Relaxed structures: Cmcm Hf3AlN(021) on Pm-3m TbZn(110)

3 cells of Hf3AlN(021) on 6 of TbZn(110), with [100] along [1-10]; the film is strained by +1.5% and +1.4% in the plane and −0.8% along its normal. The learned potential PET-MAD placed the film on the substrate, for up to three pairs of terminations. DFT then relaxed up to 6 Å on each side of the interface, with the rest of the substrate held and the rest of the film rigid, and the same atoms of each slab alone.

The interface (18 Al, 54 Hf, 18 N, 30 Tb and 30 Zn atoms), relaxed in r2SCAN+rVV10:
150
Lattice="0 10.0303 0 -10.6387 -5.0151 0 0 0 40.32" pbc="T T F"
Zn -8.868 -2.514 7.523
Tb -7.095 -0.005 7.46
Tb -3.549 -0.005 7.46
Zn -8.868 2.501 7.523
Zn -5.322 2.501 7.523
Zn -1.775 2.501 7.523
Tb -7.095 5.01 7.46
Tb -3.549 5.01 7.46
Tb -0.003 5.01 7.46
Zn -5.322 7.516 7.523
Zn -1.775 7.516 7.523
Tb -0.003 10.025 7.46
Zn -8.862 0 9.909
Zn -5.316 0 9.909
Zn -1.769 0 9.909
Zn -8.862 5.015 9.909
Zn -5.316 5.015 9.909
Zn -1.769 5.015 9.909
Tb -10.637 -2.511 9.966
Tb -7.09 -2.511 9.966
Tb -10.637 2.504 9.966
Tb -7.09 2.504 9.966
Tb -3.544 2.504 9.966
Tb -3.544 7.519 9.966
Zn -8.866 -2.508 12.46
Zn -5.319 -2.508 12.46
Tb -7.093 0 12.46
Tb -3.546 0 12.46
Tb 0 0 12.46
Zn -8.866 2.508 12.46
Zn -5.319 2.508 12.46
Zn -1.773 2.508 12.46
Tb -7.093 5.015 12.46
Tb -3.546 5.015 12.46
Tb 0 5.015 12.46
Zn -1.773 7.523 12.46
Tb -3.35 2.513 14.849
Tb -6.932 -2.501 14.924
Zn -5.352 -0.014 14.877
Zn -1.764 0.034 14.902
Tb -10.494 2.513 14.928
Zn -5.339 5.05 14.87
Zn -1.769 4.998 14.894
Tb -10.449 -2.5 15.023
Zn -8.753 0.035 14.979
Zn -8.763 4.992 14.979
Tb -3.436 7.538 15.051
Tb -6.977 2.519 15.282
Tb -4.014 0.607 17.372
Tb -4.009 4.435 17.371
Tb -0.214 5.256 17.385
Tb -0.206 9.799 17.387
Zn -1.566 2.509 17.473
Tb -7.245 -0.603 17.708
Zn -8.86 2.514 17.737
Tb -7.245 5.642 17.71
Zn -4.743 7.538 17.731
Zn -2.066 7.531 17.673
Zn -9.707 -2.498 17.937
Zn -6.342 2.527 18.355
Hf -2.873 -0.846 19.857
Hf -2.941 2.527 19.882
Hf -2.874 5.894 19.858
Al -8.317 -2.49 19.985
Al -8.434 0.981 19.994
Al -8.432 4.059 19.993
Hf -0.199 7.539 20.226
Hf -5.49 -2.491 20.361
Hf -5.456 0.791 20.395
Hf -0.109 0.846 20.355
Hf -0.11 4.198 20.357
Hf -5.457 4.26 20.395
N -1.208 2.523 21.319
N -1.193 5.869 21.351
N -1.194 9.208 21.35
Hf -7.579 -0.805 22.183
Hf -7.554 2.518 22.239
Hf -7.58 5.847 22.18
Hf -2.28 0.846 22.398
Hf -2.281 4.203 22.399
Hf -2.253 7.539 22.4
Al -4.619 -0.851 22.499
Al -4.621 2.524 22.48
Al -4.62 5.9 22.499
Hf -10.191 -2.494 22.905
Hf -10.195 0.868 22.905
Hf -10.195 4.179 22.906
N -8.05 -2.493 23.641
N -8.043 0.845 23.663
N -8.041 4.199 23.663
Hf -5.901 -2.493 24.434
Hf -5.884 0.846 24.428
Hf -5.884 4.199 24.427
Al -0.808 0.847 24.849
Al -0.808 4.196 24.85
Al -0.809 7.536 24.861
Hf -3.151 -0.817 25.029
Hf -3.151 2.526 25.029
Hf -3.151 5.87 25.029
Hf -8.512 -0.819 25.086
Hf -8.512 2.525 25.086
Hf -8.512 5.868 25.086
N -4.26 0.851 26.04
N -4.26 4.195 26.04
N -4.26 7.538 26.04
Hf -5.363 -0.823 27.048
Hf -5.363 2.52 27.048
Hf -0.001 2.515 26.989
Hf -5.363 5.864 27.048
Hf -0.001 5.859 26.989
Hf -0.001 9.202 26.989
Al -7.694 -2.491 27.25
Al -7.694 0.852 27.25
Al -7.694 4.195 27.25
Hf -2.628 0.845 27.638
Hf -2.628 4.189 27.638
Hf -2.628 7.532 27.638
N -0.505 0.845 28.414
N -0.505 4.189 28.414
N -0.505 7.532 28.414
Hf -8.998 -4.167 29.141
Hf -8.998 -0.823 29.141
Hf -8.998 2.52 29.141
Al -3.906 -0.826 29.579
Al -3.906 2.518 29.579
Al -3.906 5.861 29.579
Hf -6.249 -2.496 29.746
Hf -6.249 0.847 29.746
Hf -6.249 4.191 29.746
Hf -0.948 2.519 29.837
Hf -0.948 5.862 29.837
Hf -0.948 9.206 29.837
N -7.411 -0.823 30.695
N -7.411 2.521 30.695
N -7.411 5.864 30.695
Hf -8.472 -2.496 31.728
Hf -8.472 0.847 31.728
Hf -8.472 4.191 31.728
Hf -3.165 0.843 31.918
Hf -3.165 4.187 31.918
Hf -3.165 7.53 31.918
Al -0.156 0.846 32.079
Al -0.156 4.189 32.079
Al -0.156 7.533 32.079
Hf -5.837 -0.826 32.34
Hf -5.837 2.517 32.34
Hf -5.837 5.86 32.34
N -3.879 -0.829 32.839
N -3.879 2.514 32.839
N -3.879 5.858 32.839

The strained slab of Cmcm Hf3AlN(021) alone (18 Al, 54 Hf and 18 N atoms), relaxed in r2SCAN+rVV10:
90
Lattice="0 10.0303 0 -10.6387 -5.0151 0 0 0 26.88" pbc="T T F"
Hf -2.836 -0.816 6.937
Hf -2.836 2.528 6.937
Hf -2.836 5.872 6.937
Al -8.47 -2.493 7.157
Al -8.47 0.851 7.157
Al -8.47 4.194 7.157
Hf -0.15 0.848 7.438
Hf -0.151 4.192 7.438
Hf -0.151 7.535 7.438
Hf -5.387 -2.488 7.473
Hf -5.387 0.855 7.473
Hf -5.387 4.199 7.473
N -1.205 2.525 8.445
N -1.206 5.868 8.445
N -1.205 9.212 8.445
Hf -7.506 -0.819 9.296
Hf -7.506 2.525 9.296
Hf -7.506 5.868 9.296
Hf -2.272 0.857 9.507
Hf -2.273 4.2 9.507
Hf -2.273 7.544 9.507
Al -4.58 -0.816 9.579
Al -4.58 2.527 9.579
Al -4.58 5.87 9.579
Hf -10.162 -2.491 9.998
Hf -10.162 0.852 9.998
Hf -10.162 4.196 9.998
N -8.005 -2.491 10.748
N -8.005 0.852 10.748
N -8.005 4.196 10.748
Hf -5.848 -2.49 11.517
Hf -5.848 0.854 11.517
Hf -5.848 4.197 11.517
Al -0.773 0.851 11.946
Al -0.773 4.194 11.946
Al -0.773 7.538 11.946
Hf -3.113 -0.816 12.122
Hf -3.113 2.527 12.122
Hf -3.113 5.87 12.122
Hf -8.474 -0.818 12.179
Hf -8.474 2.525 12.179
Hf -8.474 5.869 12.179
N -4.222 0.852 13.133
N -4.222 4.196 13.133
N -4.222 7.539 13.133
Hf -10.602 -2.499 14.082
Hf -5.326 -0.822 14.141
Hf -10.602 0.845 14.082
Hf -5.326 2.521 14.141
Hf -10.602 4.188 14.082
Hf -5.326 5.864 14.141
Al -7.656 -2.491 14.342
Al -7.656 0.853 14.342
Al -7.656 4.196 14.342
Hf -2.59 0.846 14.73
Hf -2.59 4.19 14.73
Hf -2.59 7.533 14.73
N -0.467 0.846 15.507
N -0.467 4.189 15.507
N -0.467 7.533 15.507
Hf -8.96 -4.166 16.233
Hf -8.96 -0.822 16.233
Hf -8.96 2.521 16.233
Al -3.868 -0.825 16.672
Al -3.868 2.519 16.672
Al -3.868 5.862 16.672
Hf -6.211 -2.495 16.839
Hf -6.211 0.848 16.839
Hf -6.211 4.191 16.839
Hf -0.91 2.52 16.93
Hf -0.91 5.863 16.93
Hf -0.91 9.207 16.93
N -7.373 -0.822 17.788
N -7.373 2.522 17.788
N -7.373 5.865 17.788
Hf -8.434 -2.495 18.82
Hf -8.434 0.848 18.82
Hf -8.434 4.191 18.82
Hf -3.127 0.844 19.011
Hf -3.127 4.188 19.011
Hf -3.127 7.531 19.011
Al -0.118 0.847 19.172
Al -0.118 4.19 19.172
Al -0.118 7.534 19.172
Hf -5.799 -0.825 19.433
Hf -5.799 2.518 19.433
Hf -5.799 5.861 19.433
N -3.841 -0.828 19.932
N -3.841 2.515 19.932
N -3.841 5.859 19.932

The interface (18 Al, 54 Hf, 18 N, 30 Tb and 30 Zn atoms), relaxed in r2SCAN+rVV10:
150
Lattice="0 10.0303 0 -10.6387 -5.0151 0 0 0 38.4" pbc="T T F"
Tb -7.095 -0.005 6.796
Tb -3.549 -0.005 6.796
Tb -7.095 5.01 6.796
Tb -3.549 5.01 6.796
Tb -0.003 5.01 6.796
Tb -0.003 10.025 6.796
Zn -8.868 -2.514 6.859
Zn -8.868 2.501 6.859
Zn -5.322 2.501 6.859
Zn -1.775 2.501 6.859
Zn -5.322 7.516 6.859
Zn -1.775 7.516 6.859
Zn -8.862 0 9.245
Zn -5.316 0 9.245
Zn -1.769 0 9.245
Zn -8.862 5.015 9.245
Zn -5.316 5.015 9.245
Zn -1.769 5.015 9.245
Tb -10.637 -2.511 9.303
Tb -7.09 -2.511 9.303
Tb -10.637 2.504 9.303
Tb -7.09 2.504 9.303
Tb -3.544 2.504 9.303
Tb -3.544 7.519 9.303
Zn -8.866 -2.508 11.796
Zn -5.319 -2.508 11.796
Tb -7.093 0 11.796
Tb -3.546 0 11.796
Tb 0 0 11.796
Zn -8.866 2.508 11.796
Zn -5.319 2.508 11.796
Zn -1.773 2.508 11.796
Tb -7.093 5.015 11.796
Tb -3.546 5.015 11.796
Tb 0 5.015 11.796
Zn -1.773 7.523 11.796
Tb -3.389 2.522 14.15
Zn -5.345 0.007 14.226
Zn -5.362 5.029 14.227
Zn -1.774 4.973 14.249
Tb -10.439 -2.508 14.338
Tb -6.907 -2.494 14.309
Zn -8.759 0.045 14.348
Zn -1.793 0.059 14.254
Tb -10.51 2.523 14.268
Zn -8.739 4.982 14.355
Tb -3.415 7.525 14.358
Tb -6.981 2.51 14.566
Zn -1.613 2.522 16.698
Tb -0.256 5.244 16.743
Tb -0.269 9.84 16.747
Tb -4.084 0.676 16.767
Tb -4.08 4.376 16.768
Zn -4.759 7.547 16.898
Zn -8.986 2.533 17.011
Zn -2.078 7.537 17
Tb -7.257 -0.636 17.162
Tb -7.252 5.684 17.166
Zn -9.794 -2.488 17.315
Zn -6.607 2.522 17.532
N -5.056 -0.776 18.406
N -5.057 5.823 18.402
N -4.841 2.525 18.465
Hf -2.93 -0.885 19.183
Hf -2.857 2.523 19.179
Hf -2.931 5.936 19.18
Al -8.489 1.029 19.338
Al -8.486 4.017 19.34
Al -8.405 -2.487 19.368
Hf -5.606 -2.491 19.633
Hf -0.271 7.539 19.59
Hf -5.542 0.857 19.695
Hf -5.543 4.189 19.694
Hf -0.146 0.828 19.755
Hf -0.149 4.221 19.753
N -1.262 2.525 20.689
N -1.293 5.87 20.707
N -1.291 9.212 20.708
Hf -7.734 -0.797 21.584
Hf -7.717 2.524 21.646
Hf -7.735 5.845 21.584
Hf -2.448 0.85 21.715
Hf -2.448 4.204 21.715
Hf -2.424 7.541 21.725
Al -4.777 -0.831 21.883
Al -4.766 2.526 21.912
Al -4.778 5.884 21.882
Hf -10.322 -2.49 22.291
Hf -10.336 0.873 22.288
Hf -10.336 4.177 22.29
N -8.179 -2.491 23.015
N -8.185 0.846 23.035
N -8.184 4.201 23.035
Hf -6.04 -2.489 23.809
Hf -6.04 0.855 23.809
Hf -6.04 4.198 23.809
Al -0.975 0.849 24.196
Al -0.975 4.192 24.196
Al -0.975 7.536 24.196
Hf -3.304 -0.817 24.397
Hf -3.304 2.527 24.397
Hf -3.304 5.87 24.397
Hf -8.665 -0.818 24.455
Hf -8.665 2.525 24.455
Hf -8.665 5.869 24.455
N -4.412 0.852 25.409
N -4.412 4.195 25.409
N -4.412 7.539 25.409
Hf -5.516 -0.823 26.417
Hf -5.516 2.521 26.417
Hf -0.153 2.516 26.358
Hf -5.516 5.864 26.417
Hf -0.153 5.86 26.358
Hf -0.153 9.203 26.358
Al -7.846 -2.491 26.618
Al -7.846 0.853 26.618
Al -7.846 4.196 26.618
Hf -2.785 0.852 27.02
Hf -2.785 4.195 27.02
Hf -2.785 7.538 27.02
N -0.639 0.848 27.787
N -0.639 4.191 27.787
N -0.639 7.535 27.787
Hf -9.134 -4.165 28.555
Hf -9.134 -0.821 28.555
Hf -9.134 2.522 28.555
Hf -6.397 -2.494 29.047
Al -4.066 -0.822 28.952
Hf -6.397 0.849 29.047
Al -4.066 2.522 28.952
Hf -6.397 4.193 29.047
Al -4.066 5.865 28.952
Hf -1.122 2.524 29.225
Hf -1.122 5.867 29.225
Hf -1.122 9.211 29.225
N -7.464 -0.821 30.066
N -7.464 2.522 30.066
N -7.464 5.865 30.066
Hf -8.503 -2.495 31.148
Hf -8.503 0.848 31.148
Hf -3.251 0.85 31.074
Hf -8.503 4.191 31.148
Hf -3.251 4.194 31.074
Hf -3.251 7.537 31.074
Al -0.221 0.849 31.445
Al -0.221 4.192 31.445
Al -0.221 7.536 31.445
Hf -5.841 -0.823 31.6
Hf -5.841 2.521 31.6
Hf -5.841 5.864 31.6

The strained slab of Cmcm Hf3AlN(021) alone (18 Al, 54 Hf and 18 N atoms), relaxed in r2SCAN+rVV10:
90
Lattice="0 10.0303 0 -10.6387 -5.0151 0 0 0 26.88" pbc="T T F"
N -4.818 -0.818 6.968
N -4.818 2.525 6.968
N -4.817 5.869 6.968
Hf -2.861 -0.82 7.48
Hf -2.862 2.524 7.48
Hf -2.861 5.867 7.48
Al -8.589 -2.49 7.717
Al -8.588 0.854 7.717
Al -8.589 4.198 7.717
Hf -5.541 -2.491 7.894
Hf -5.541 0.853 7.894
Hf -5.541 4.196 7.894
Hf -0.226 0.853 8.075
Hf -0.226 4.197 8.075
Hf -0.226 7.54 8.075
N -1.295 2.525 9.062
N -1.295 5.869 9.062
N -1.295 9.212 9.062
Hf -7.765 -0.815 9.912
Hf -7.765 2.528 9.912
Hf -7.765 5.872 9.912
Hf -2.461 0.853 10.057
Hf -2.461 4.197 10.057
Hf -2.461 7.54 10.057
Al -4.785 -0.816 10.209
Al -4.785 2.527 10.209
Al -4.785 5.871 10.209
Hf -10.34 -2.49 10.636
Hf -10.34 0.853 10.636
Hf -10.34 4.197 10.636
N -8.17 -2.489 11.353
N -8.17 0.855 11.353
N -8.17 4.198 11.353
Hf -6.046 -2.487 12.149
Hf -6.046 0.856 12.149
Hf -6.046 4.2 12.149
Al -0.981 0.851 12.536
Al -0.981 4.194 12.536
Al -0.981 7.537 12.536
Hf -3.31 -0.815 12.737
Hf -3.31 2.529 12.737
Hf -3.31 5.872 12.737
Hf -8.671 -0.817 12.794
Hf -8.671 2.527 12.794
Hf -8.671 5.87 12.794
N -4.418 0.854 13.748
N -4.418 4.197 13.748
N -4.418 7.54 13.748
Hf -0.16 2.518 14.697
Hf -0.16 5.861 14.697
Hf -0.16 9.205 14.697
Hf -5.522 -0.821 14.756
Hf -5.522 2.522 14.756
Hf -5.522 5.866 14.756
Al -7.853 -2.489 14.958
Al -7.853 0.854 14.958
Al -7.853 4.198 14.958
Hf -2.791 0.853 15.359
Hf -2.791 4.197 15.359
Hf -2.791 7.54 15.359
N -0.645 0.849 16.126
N -0.645 4.193 16.126
N -0.645 7.536 16.126
Hf -9.14 -4.163 16.894
Hf -9.14 -0.82 16.894
Hf -9.14 2.524 16.894
Al -4.072 -0.82 17.291
Al -4.072 2.524 17.291
Al -4.072 5.867 17.291
Hf -6.403 -2.492 17.387
Hf -6.403 0.851 17.387
Hf -6.403 4.194 17.387
Hf -1.128 2.526 17.564
Hf -1.128 5.869 17.564
Hf -1.128 9.212 17.564
N -7.471 -0.82 18.406
N -7.471 2.524 18.406
N -7.471 5.867 18.406
Hf -3.257 0.852 19.414
Hf -3.257 4.195 19.414
Hf -3.257 7.539 19.414
Hf -8.509 -2.494 19.487
Hf -8.509 0.85 19.487
Hf -8.509 4.193 19.487
Al -0.227 0.85 19.784
Al -0.227 4.194 19.784
Al -0.227 7.537 19.784
Hf -5.847 -0.821 19.94
Hf -5.847 2.522 19.94
Hf -5.847 5.866 19.94

The interface (18 Al, 54 Hf, 18 N, 30 Tb and 30 Zn atoms), relaxed in r2SCAN+rVV10:
150
Lattice="0 10.0303 0 -10.6387 -5.0151 0 0 0 38.4" pbc="T T F"
Tb -7.095 -0.005 6.845
Tb -3.549 -0.005 6.845
Tb -7.095 5.01 6.845
Tb -3.549 5.01 6.845
Tb -0.003 5.01 6.845
Tb -0.003 10.025 6.845
Zn -8.868 -2.514 6.908
Zn -8.868 2.501 6.908
Zn -5.322 2.501 6.908
Zn -1.775 2.501 6.908
Zn -5.322 7.516 6.908
Zn -1.775 7.516 6.908
Zn -8.862 0 9.294
Zn -5.316 0 9.294
Zn -1.769 0 9.294
Zn -8.862 5.015 9.294
Zn -5.316 5.015 9.294
Zn -1.769 5.015 9.294
Tb -10.637 -2.511 9.352
Tb -7.09 -2.511 9.352
Tb -10.637 2.504 9.352
Tb -7.09 2.504 9.352
Tb -3.544 2.504 9.352
Tb -3.544 7.519 9.352
Zn -8.866 -2.508 11.845
Zn -5.319 -2.508 11.845
Tb -7.093 0 11.845
Tb -3.546 0 11.845
Tb 0 0 11.845
Zn -8.866 2.508 11.845
Zn -5.319 2.508 11.845
Zn -1.773 2.508 11.845
Tb -7.093 5.015 11.845
Tb -3.546 5.015 11.845
Tb 0 5.015 11.845
Zn -1.773 7.523 11.845
Tb -7.082 -2.48 14.126
Zn -8.95 -0.025 14.289
Tb -7.207 2.462 14.336
Tb -3.525 2.542 14.297
Zn -8.862 5.03 14.292
Tb -0.073 7.556 14.279
Zn -5.226 0.044 14.379
Zn -5.323 4.951 14.36
Zn -1.728 5.016 14.445
Tb -3.614 7.478 14.357
Zn -1.865 -0.047 14.619
Tb -10.57 -2.541 14.668
Zn -5.691 2.637 16.641
Tb -7.141 -0.582 16.699
Tb -7.08 5.649 16.706
Zn -2.127 7.798 16.856
Tb -10.361 0.556 16.963
Tb -10.261 4.494 16.973
Zn -4.742 7.631 17.018
Zn -8.082 2.483 17.126
Zn -1.514 2.551 17.102
Tb -3.601 4.727 17.133
Tb -3.713 0.532 17.193
Zn -9.556 -2.498 17.774
N -5.323 -0.787 18.464
N -5.075 2.496 18.521
N -5.295 5.843 18.485
Hf -6.324 0.908 19.344
Hf -6.297 4.116 19.323
Hf -6.428 -2.5 19.379
Hf -1.129 0.834 19.407
Hf -1.125 4.185 19.43
Hf -1.161 7.512 19.407
Al -8.807 -0.678 19.488
Al -8.901 2.526 19.471
Al -8.793 5.712 19.496
Hf -3.656 2.515 20.035
Hf -3.755 -0.871 20.058
Hf -3.755 5.894 20.083
N -1.506 2.504 20.794
N -1.585 5.844 20.799
N -1.586 9.202 20.775
Hf -10.021 -2.509 21.502
Hf -10.082 0.857 21.543
Hf -10.085 4.174 21.54
Al -5.022 0.848 21.914
Al -5.025 4.168 21.916
Al -5.044 7.531 21.932
Hf -7.367 2.511 22.032
Hf -7.346 -0.819 22.067
Hf -7.344 5.845 22.067
Hf -2.053 0.836 22.202
Hf -2.053 4.183 22.209
Hf -2.076 7.531 22.198
N -8.423 -2.502 23.105
N -8.434 0.847 23.104
N -8.437 4.179 23.103
Hf -9.534 -4.172 24.121
Hf -9.534 -0.829 24.121
Hf -4.172 -0.833 24.062
Hf -9.534 2.515 24.121
Hf -4.172 2.51 24.062
Hf -4.172 5.854 24.062
Al -1.226 2.518 24.322
Al -1.226 5.862 24.322
Al -1.226 9.205 24.322
Hf -6.799 -2.503 24.71
Hf -6.799 0.84 24.71
Hf -6.799 4.184 24.71
N -4.659 0.843 25.476
N -4.659 4.186 25.476
N -4.659 7.53 25.476
Hf -2.518 0.849 26.242
Hf -2.518 4.192 26.242
Hf -2.518 7.536 26.242
Al -8.092 -0.829 26.628
Al -8.092 2.515 26.628
Al -8.092 5.858 26.628
Hf -10.42 -2.494 26.83
Hf -10.42 0.849 26.83
Hf -10.42 4.193 26.83
Hf -5.155 -0.826 26.877
Hf -5.155 2.517 26.877
Hf -5.155 5.861 26.877
N -0.884 0.848 27.833
N -0.884 4.191 27.833
N -0.884 7.535 27.833
Hf -7.244 -2.501 28.766
Hf -7.244 0.842 28.766
Hf -7.244 4.186 28.766
Hf -1.969 -0.824 28.92
Hf -1.969 2.519 28.92
Hf -1.969 5.863 28.92
Al -4.278 0.846 28.984
Al -4.278 4.189 28.984
Al -4.278 7.532 28.984
Hf -9.869 -4.17 29.394
Hf -9.869 -0.826 29.394
Hf -9.869 2.517 29.394
N -7.762 -0.827 30.171
N -7.762 2.516 30.171
N -7.762 5.86 30.171
Hf -5.596 -0.829 30.902
Hf -5.596 2.515 30.902
Hf -5.596 5.858 30.902
Hf -2.873 0.842 31.477
Al -0.461 2.518 31.468
Hf -2.873 4.186 31.477
Al -0.461 5.861 31.468
Hf -2.873 7.529 31.477
Al -0.461 9.204 31.468
Hf -8.151 -2.498 31.553
Hf -8.151 0.846 31.553
Hf -8.151 4.189 31.553

The strained slab of Cmcm Hf3AlN(021) alone (18 Al, 54 Hf and 18 N atoms), relaxed in r2SCAN+rVV10:
90
Lattice="0 10.0303 0 -10.6387 -5.0151 0 0 0 25.92" pbc="T T F"
N -5.411 -0.817 6.58
N -5.41 2.527 6.58
N -5.411 5.871 6.58
Hf -6.45 -2.49 7.101
Hf -6.449 0.854 7.101
Hf -6.449 4.197 7.101
Hf -1.172 0.851 7.243
Hf -1.172 4.195 7.243
Hf -1.172 7.538 7.244
Al -8.901 -4.158 7.35
Al -8.901 -0.812 7.35
Al -8.901 2.53 7.35
Hf -3.752 -0.82 7.734
Hf -3.752 2.524 7.734
Hf -3.752 5.867 7.734
N -1.568 2.524 8.594
N -1.569 5.867 8.594
N -1.568 9.211 8.594
Hf -10.09 -2.488 9.38
Hf -10.09 0.856 9.38
Hf -10.09 4.199 9.38
Al -5.035 0.852 9.708
Al -5.035 4.196 9.708
Al -5.036 7.539 9.708
Hf -7.402 -0.816 9.917
Hf -7.402 2.527 9.917
Hf -7.402 5.871 9.917
Hf -2.084 0.855 10.004
Hf -2.084 4.198 10.004
Hf -2.084 7.542 10.004
N -8.476 -2.488 10.948
N -8.476 0.855 10.948
N -8.476 4.199 10.948
Hf -4.233 -0.82 11.896
Hf -4.233 2.523 11.896
Hf -4.233 5.867 11.896
Hf -9.595 -4.159 11.955
Hf -9.595 -0.816 11.955
Hf -9.595 2.528 11.955
Al -1.287 2.531 12.157
Al -1.287 5.875 12.157
Al -1.287 9.218 12.157
Hf -6.859 -2.49 12.545
Hf -6.859 0.853 12.545
Hf -6.859 4.197 12.545
N -4.72 0.856 13.311
N -4.72 4.199 13.311
N -4.72 7.543 13.311
Hf -2.579 0.862 14.076
Hf -2.579 4.205 14.076
Hf -2.579 7.549 14.076
Al -8.153 -0.816 14.463
Al -8.153 2.528 14.463
Al -8.153 5.871 14.463
Hf -10.481 -2.481 14.664
Hf -5.216 -0.813 14.711
Hf -10.481 0.862 14.664
Hf -5.216 2.53 14.711
Hf -10.481 4.206 14.664
Hf -5.216 5.874 14.711
N -0.945 0.861 15.668
N -0.945 4.204 15.668
N -0.945 7.548 15.668
Hf -7.305 -2.488 16.6
Hf -7.305 0.855 16.6
Hf -7.305 4.199 16.6
Hf -2.03 -0.811 16.755
Al -4.339 0.859 16.818
Hf -2.03 2.532 16.755
Al -4.339 4.202 16.818
Hf -2.03 5.876 16.755
Al -4.339 7.545 16.818
Hf -9.93 -4.157 17.229
Hf -9.93 -0.813 17.229
Hf -9.93 2.53 17.229
N -7.822 -0.814 18.005
N -7.822 2.529 18.005
N -7.822 5.873 18.005
Hf -5.657 -0.816 18.737
Hf -5.657 2.528 18.737
Hf -5.657 5.871 18.737
Hf -2.934 0.855 19.311
Al -0.522 2.531 19.303
Hf -2.934 4.199 19.311
Al -0.522 5.874 19.303
Hf -2.934 7.542 19.311
Al -0.522 9.217 19.303
Hf -8.211 -2.485 19.388
Hf -8.211 0.859 19.388
Hf -8.211 4.202 19.388
